Relaxed surfaces of CHfAl4Se6 (F-43m)

Miller indices refer to the conventional cell with roughly a = 10.6 Å. A slab's termination, or an adsorbate's site, needn't be the most stable one. Unless it was free, the lattice is the bulk crystal's, which may come from another functional.

A (110) slab (12 Al, 3 C, 3 Hf and 18 Se atoms), relaxed in r2SCAN with the first 16 atoms held:
36
Lattice="7.4869 0 0 0 10.5881 0 0 0 26.2087" pbc="T T F"
Se 1.861 2.647 11.243
Se 5.626 2.647 11.243
Se 1.883 7.941 11.222
Se 5.604 7.941 11.222
Al 3.743 4.148 11.484
Se 0 0.015 13.104
Hf 0 2.647 13.104
Se 0 5.279 13.104
C 3.743 5.294 13.104
Al 2.123 6.44 13.104
Al 5.364 6.44 13.104
Al 3.743 4.148 14.725
Se 1.861 2.647 14.965
Se 5.626 2.647 14.965
Se 1.883 7.941 14.987
Se 5.604 7.941 14.987
Se 1.899 8.026 7.342
Se 5.588 8.026 7.342
Al 0 8.966 8.241
Se 3.743 0.048 8.886
Hf 3.743 7.674 9.102
Se 3.743 5.156 9.337
C 0 10.441 9.578
Al 1.708 0.738 9.867
Al 5.779 0.738 9.867
Al 0 9.274 11.163
Al 0 9.274 15.045
Al 1.708 0.738 16.341
Al 5.779 0.738 16.341
C 0 10.441 16.631
Se 3.743 5.156 16.872
Hf 3.743 7.674 17.107
Se 3.743 0.048 17.322
Al 0 8.966 17.968
Se 1.899 8.026 18.867
Se 5.588 8.026 18.867

A (110) slab (12 Al, 3 C, 3 Hf and 18 Se atoms), relaxed in r2SCAN with the first 12 atoms held:
36
Lattice="7.4869 0 0 0 10.5881 0 0 0 24.6098" pbc="T T F"
Al 3.743 4.148 11.243
Se 1.861 2.647 11.484
Se 5.626 2.647 11.484
Se 1.883 7.941 11.505
Se 5.604 7.941 11.505
Al 0 9.442 11.746
C 0 0 13.366
Al 1.621 1.146 13.366
Al 5.866 1.146 13.366
Se 3.743 5.309 13.366
Hf 3.743 7.941 13.366
Se 3.743 10.573 13.366
Se 1.807 2.879 7.542
Se 5.68 2.879 7.542
Se 2.013 7.764 7.611
Se 5.474 7.764 7.611
Al 0 8.652 8.2
Al 3.743 3.839 8.367
Hf 0 2.729 9.319
Al 2.105 6.362 9.493
Al 5.382 6.362 9.493
Se 0 10.581 9.627
C 3.743 5.274 9.679
Se 0 5.271 10.084
Al 0 9.638 15.112
Se 1.926 2.641 15.278
Se 5.561 2.641 15.278
Al 3.743 4.232 15.451
Se 1.942 8.22 15.511
Se 5.545 8.22 15.511
Al 2.114 6.235 16.731
Al 5.373 6.235 16.731
Hf 0 2.654 16.819
C 3.743 5.354 16.955
Se 0 0.246 17.358
Se 0 5.278 17.646

A (331) slab (20 Al, 5 C, 5 Hf and 30 Se atoms), relaxed in r2SCAN with the first 25 atoms held:
60
Lattice="7.4869 0 0 3.7435 16.3174 0 0 0 28.4493" pbc="T T F"
Hf 7.487 15.459 11.851
Al 3.743 6.242 12.358
Se 1.861 4.726 12.469
Se 5.626 4.726 12.469
Se 7.487 12.897 12.455
Al 7.487 0.974 13.084
Al 2.123 8.845 13.41
Al 5.364 8.845 13.41
C 3.743 7.729 13.673
Se 7.487 7.714 13.676
Se 5.626 15.886 13.662
Se 9.348 15.886 13.662
Hf 7.487 5.153 14.28
Al 7.487 12.254 14.787
Se 7.487 2.591 14.884
Se 5.604 10.738 14.898
Se 9.37 10.738 14.898
Al 3.743 6.986 15.513
Al 5.866 14.856 15.839
Al 9.108 14.856 15.839
Se 1.861 5.58 16.091
Se 5.626 5.58 16.091
Se 3.743 13.726 16.105
C 7.487 13.741 16.102
Hf 3.743 11.165 16.709
Se 5.598 9.095 7.382
Se 9.381 9.099 7.381
Al 7.489 10.19 8.114
Se 3.745 11.951 8.493
Hf 3.745 9.054 9.17
C 7.488 11.876 9.156
Al 5.786 12.781 9.328
Al 9.189 12.782 9.327
Se 5.752 15.158 9.753
Se 9.221 15.157 9.752
Se 3.745 6.662 9.995
Se 3.745 1.734 10.616
Al 3.743 16.12 10.588
Al 7.488 11.019 10.947
Se 5.45 9.891 11.211
Se 9.523 9.886 11.209
C 7.488 1.681 11.257
Al 1.684 2.674 11.408
Al 5.805 2.674 11.407
Al 7.487 1.612 17.12
Se 2.085 0.561 17.19
Se 5.402 0.56 17.19
Se 3.747 8.55 17.236
Al 1.718 3.964 17.83
Al 5.77 3.965 17.831
Al 7.487 12.98 17.95
C 7.488 3.189 18.307
Se 5.596 11.601 18.457
Se 9.373 11.594 18.454
Se 3.744 3.616 18.991
Hf 3.744 0.674 19.498
Se 7.487 14.538 19.79
Al 7.488 2.16 20.008
Se 1.875 1.415 21.094
Se 5.612 1.418 21.094

A (210) slab (20 Al, 5 C, 5 Hf and 30 Se atoms), relaxed in r2SCAN with the first 24 atoms held:
60
Lattice="10.5881 0 0 -5.2941 11.8379 0 0 0 27.3435" pbc="T T F"
Se -0.015 1.184 11.564
Se 5.309 1.184 11.564
Hf 7.941 1.184 11.564
Se -2.647 7.11 11.55
Se 2.647 7.096 11.578
Al 6.44 5.248 11.918
Al -1.146 11.008 12.235
Se 7.941 3.538 12.741
C 0 9.47 12.748
Se 2.647 3.565 12.755
Al -1.146 7.933 13.26
Al 1.146 1.855 13.578
Se 7.941 0.007 13.918
Se 0.015 5.919 13.931
Hf 2.647 5.919 13.931
Se 5.279 5.919 13.931
Se -2.647 11.831 13.945
Al 1.146 9.983 14.285
Al -1.146 3.905 14.603
C 0 2.368 15.115
Se -2.647 8.3 15.122
Se 2.647 8.273 15.108
Al 9.442 0.83 15.628
Al 6.44 6.59 15.945
Se 7.836 5.927 7.629
C 0.19 0.124 8.366
Se 5.379 8.269 8.829
Al 1.96 0.237 8.909
Se 2.477 2.577 8.998
Se 8.056 2.425 9.06
Al 4.575 10.523 9.1
Al -0.139 1.783 9.223
Al 6.854 4.489 9.159
Se 0.205 7.775 9.169
Hf -2.274 7.883 9.209
Se -1.944 10.482 9.867
Se 2.42 10.732 10.108
Al 4.458 6.542 10.184
C 5.324 4.781 10.368
Al 4.074 3.212 10.833
Al 1.049 8.94 11.132
Se 5.251 10.487 15.904
Se 7.668 4.525 16.108
Se 2.601 4.785 16.35
Se -0.025 10.767 16.251
Hf -2.812 10.722 16.622
Al 1.024 2.807 16.763
Al 4.158 8.6 17.068
C 5.304 7.012 17.436
Se 2.52 1.17 17.574
Se 8.276 1.122 17.744
Al 4.512 5.246 17.731
Al 1.817 10.931 17.712
Se -0.119 3.732 18.632
Hf 7.948 3.934 18.565
Al 6.721 7.479 18.704
Se 5.357 3.447 18.88
Se 2.724 9.17 18.861
Se -3.071 9.643 18.904
Se -2.569 6.048 19.964
